Relaxed structures: R-3m SnSb2Te4(0001) on C2/c BiVO4(010)

5 cells of SnSb2Te4(0001) on 3 of BiVO4(010), with [10-10] along [102]; the film is strained by +0.1% and −3.6% in the plane and +2.2% along its normal. The learned potential PET-MAD placed the film on the substrate, for up to three pairs of terminations. DFT then relaxed up to 6 Å on each side of the interface, with the rest of the substrate held and the rest of the film rigid, and the same atoms of each slab alone.

The interface (24 Bi, 96 O, 20 Sb, 10 Sn, 40 Te and 24 V atoms), relaxed in r2SCAN+rVV10:
214
Lattice="5.112 5.1177 0 -10.2192 5.1177 0 0 0 64" pbc="T T F"
O -2.704 1.825 6.907
O -4.987 3.328 6.937
O 0.123 3.328 6.937
O -7.813 6.943 6.907
O -2.702 6.943 6.907
O -4.986 8.445 6.937
V -3.836 2.559 7.863
V 1.275 2.559 7.863
Bi -6.378 5.098 7.894
Bi -1.267 5.098 7.894
Bi 3.843 5.098 7.894
V -3.834 7.677 7.863
O 0.452 1.229 8.749
O -4.657 6.346 8.749
O 0.453 6.346 8.749
O -3 3.873 8.76
O 2.111 3.873 8.76
O -2.998 8.99 8.76
O -2.035 1.259 9.705
O -5.629 3.86 9.706
O -0.518 3.86 9.706
O -7.144 6.377 9.705
O -2.034 6.377 9.705
O -5.627 8.977 9.706
V -1.28 2.558 10.605
Bi -8.939 5.119 10.609
Bi -3.829 5.119 10.609
Bi 1.282 5.119 10.609
V -6.389 7.675 10.605
V -1.278 7.675 10.605
O -0.042 1.871 11.545
O -5.151 6.989 11.545
O -0.04 6.989 11.545
O -2.513 3.245 11.55
O 2.597 3.245 11.55
O -2.512 8.363 11.55
O -5.109 4.394 12.637
O 0.001 4.394 12.637
O -7.663 5.841 12.637
O -2.553 5.841 12.637
O 2.557 5.841 12.637
O -5.108 9.512 12.637
Bi -3.832 2.559 13.558
Bi 1.278 2.559 13.558
V -6.386 5.118 13.553
V -1.276 5.118 13.553
V 3.834 5.118 13.553
Bi -3.83 7.677 13.558
O -0.564 1.271 14.475
O -7.1 3.847 14.475
O -1.989 3.847 14.475
O 3.121 3.847 14.475
O -5.673 6.388 14.475
O -0.563 6.388 14.475
O -4.544 3.847 15.543
O 0.566 3.847 15.543
O -8.228 6.388 15.543
O -3.118 6.388 15.543
O 1.992 6.388 15.543
O -4.543 8.965 15.543
Bi -1.277 2.559 16.459
V -8.942 5.118 16.465
V -3.831 5.118 16.465
V 1.279 5.118 16.465
Bi -6.386 7.677 16.459
Bi -1.275 7.677 16.459
O 0.001 0.724 17.381
O -7.665 4.394 17.381
O -2.554 4.394 17.381
O 2.556 4.394 17.381
O -5.108 5.841 17.381
O 0.002 5.841 17.381
O -2.555 1.835 18.419
O -5.109 3.282 18.419
O 0.001 3.282 18.419
O -7.664 6.953 18.419
O -2.553 6.953 18.419
O -5.107 8.4 18.419
V -3.832 2.559 19.335
V 1.278 2.559 19.335
Bi -6.386 5.118 19.34
Bi -1.276 5.118 19.34
Bi 3.834 5.118 19.34
V -3.83 7.676 19.335
O 0.565 1.288 20.257
O -3.119 3.83 20.257
O 1.992 3.83 20.257
O -4.543 6.406 20.257
O 0.567 6.406 20.257
O -3.117 8.947 20.257
O -1.99 1.288 21.325
O -5.674 3.829 21.325
O -0.564 3.829 21.325
O -7.099 6.406 21.325
O -1.988 6.406 21.325
O -5.672 8.947 21.325
V -1.277 2.559 22.247
Bi -8.942 5.118 22.242
Bi -3.831 5.118 22.242
Bi 1.279 5.118 22.242
V -6.386 7.677 22.247
V -1.275 7.677 22.247
O 0 1.835 23.163
O -2.554 3.282 23.163
O 2.557 3.282 23.163
O -5.109 6.953 23.163
O 0.002 6.953 23.163
O -2.552 8.4 23.163
O -5.154 4.43 24.247
O -5.147 9.541 24.249
O -0.041 4.43 24.256
O -7.621 5.804 24.27
O -2.504 5.801 24.264
O 2.597 5.809 24.26
Bi -3.834 2.565 25.171
Bi 1.277 2.564 25.197
V -6.378 5.122 25.206
V -1.267 5.124 25.21
V 3.841 5.122 25.195
Bi -3.837 7.679 25.18
O -0.52 1.297 26.094
O -7.163 3.824 26.109
O -2.037 3.817 26.109
O 3.074 3.831 26.109
O -5.639 6.428 26.096
O -0.51 6.431 26.093
O -4.696 3.847 27.002
O 0.446 3.831 27.023
O -2.988 6.452 27.049
O -4.657 8.919 27.028
O -8.14 6.485 27.087
O 2.099 6.488 27.067
Bi -1.312 2.593 27.919
V -8.94 5.115 27.927
V -3.827 5.123 27.905
V 1.29 5.124 27.919
Bi -6.399 7.738 27.934
Bi -1.293 7.74 27.909
O -2.701 4.285 28.827
O 2.46 4.35 28.842
O 0.126 0.663 28.898
O -7.768 4.346 28.852
O 0.168 5.833 28.898
O -4.926 5.874 28.884
Te -2.592 1.37 31.446
Te 1.483 2.351 31.447
Te -4.68 8.447 31.448
Te -5.678 4.296 31.483
Te -1.608 5.434 31.519
Sb -0.245 0.616 33.095
Sb -3.321 3.683 33.145
Sb 0.772 4.712 33.153
Sb -6.378 6.772 33.152
Sb -2.271 7.765 33.195
Te -0.95 2.95 35.149
Te 3.13 3.97 35.136
Te -8.14 5.007 35.194
Te -4.057 6.016 35.195
Te 0.047 7.04 35.165
Sn 1.38 2.233 37.079
Sn -5.774 4.28 37.079
Sn -1.685 5.303 37.079
Sn 2.404 6.327 37.079
Sn -4.75 8.374 37.079
Te -0.333 0.514 39.001
Te -3.398 3.585 39.001
Te 0.691 4.609 39.001
Te -6.463 6.656 39.001
Te -2.375 7.679 39.001
Sb -1.018 2.894 41.013
Sb 3.071 3.918 41.013
Sb -8.172 4.941 41.013
Sb -4.083 5.965 41.013
Sb 0.005 6.988 41.013
Te 1.354 2.196 42.705
Te -5.8 4.243 42.705
Te -1.711 5.266 42.705
Te 2.378 6.29 42.705
Te -4.776 8.337 42.705
Te -0.296 0.561 45.866
Te -3.362 3.631 45.866
Te 0.727 4.655 45.866
Te -6.427 6.702 45.866
Te -2.338 7.726 45.866
Sb -0.992 2.934 47.562
Sb 3.097 3.958 47.562
Sb -8.146 4.981 47.562
Sb -4.057 6.005 47.562
Sb 0.031 7.028 47.562
Te 1.39 2.244 49.575
Te -5.764 4.291 49.575
Te -1.675 5.315 49.575
Te 2.413 6.338 49.575
Te -4.741 8.386 49.575
Sn -0.324 0.527 51.498
Sn -3.389 3.598 51.498
Sn 0.699 4.621 51.498
Sn -6.455 6.668 51.498
Sn -2.366 7.692 51.498
Te -1.039 2.883 53.407
Te 3.05 3.906 53.407
Te -8.193 4.93 53.407
Te -4.104 5.953 53.407
Te -0.015 6.977 53.407
Sb 1.324 2.171 55.423
Sb -5.83 4.218 55.423
Sb -1.741 5.242 55.423
Sb 2.347 6.265 55.423
Sb -4.807 8.312 55.423
Te -0.404 0.437 57.121
Te -3.469 3.508 57.121
Te 0.62 4.532 57.121
Te -6.534 6.579 57.121
Te -2.446 7.602 57.121

The strained slab of R-3m SnSb2Te4(0001) alone (20 Sb, 10 Sn and 40 Te atoms), relaxed in r2SCAN+rVV10:
70
Lattice="5.112 5.1177 0 -10.2192 5.1177 0 0 0 40.32" pbc="T T F"
Te -2.61 1.309 7.338
Te 1.478 2.333 7.338
Te -5.676 4.38 7.339
Te -1.587 5.403 7.339
Te -4.653 8.474 7.339
Sb -0.25 0.607 9.022
Sb -3.315 3.677 9.021
Sb 0.774 4.701 9.021
Sb -6.381 6.748 9.022
Sb -2.292 7.772 9.022
Te -0.964 2.954 11.033
Te 3.124 3.977 11.033
Te -8.118 5 11.033
Te -4.03 6.024 11.033
Te 0.059 7.047 11.033
Sn 1.389 2.235 12.952
Sn -5.765 4.282 12.952
Sn -1.677 5.306 12.952
Sn 2.412 6.329 12.952
Sn -4.742 8.376 12.952
Te -0.324 0.517 14.874
Te -3.389 3.587 14.874
Te 0.699 4.611 14.874
Te -6.455 6.658 14.874
Te -2.366 7.681 14.874
Sb -1.01 2.896 16.886
Sb 3.079 3.92 16.886
Sb -8.164 4.943 16.886
Sb -4.075 5.967 16.886
Sb 0.014 6.99 16.886
Te 1.363 2.198 18.578
Te -5.791 4.245 18.578
Te -1.702 5.268 18.578
Te 2.386 6.292 18.578
Te -4.768 8.339 18.578
Te -0.288 0.563 21.739
Te -3.353 3.634 21.739
Te 0.736 4.657 21.739
Te -6.418 6.704 21.739
Te -2.329 7.728 21.739
Sb -0.983 2.936 23.435
Sb 3.105 3.96 23.435
Sb -8.137 4.984 23.435
Sb -4.049 6.007 23.435
Sb 0.04 7.031 23.435
Te 1.399 2.246 25.448
Te -5.755 4.293 25.448
Te -1.667 5.317 25.448
Te 2.422 6.341 25.448
Te -4.732 8.388 25.448
Sn -0.315 0.529 27.371
Sn -3.381 3.6 27.371
Sn 0.708 4.623 27.371
Sn -6.446 6.67 27.371
Sn -2.357 7.694 27.371
Te -1.03 2.885 29.28
Te 3.059 3.909 29.28
Te -8.184 4.932 29.28
Te -4.095 5.956 29.28
Te -0.007 6.979 29.28
Sb 1.332 2.173 31.296
Sb -5.822 4.221 31.296
Sb -1.733 5.244 31.296
Sb 2.356 6.268 31.296
Sb -4.798 8.315 31.296
Te -0.395 0.44 32.994
Te -3.46 3.51 32.994
Te 0.628 4.534 32.994
Te -6.526 6.581 32.994
Te -2.437 7.604 32.994
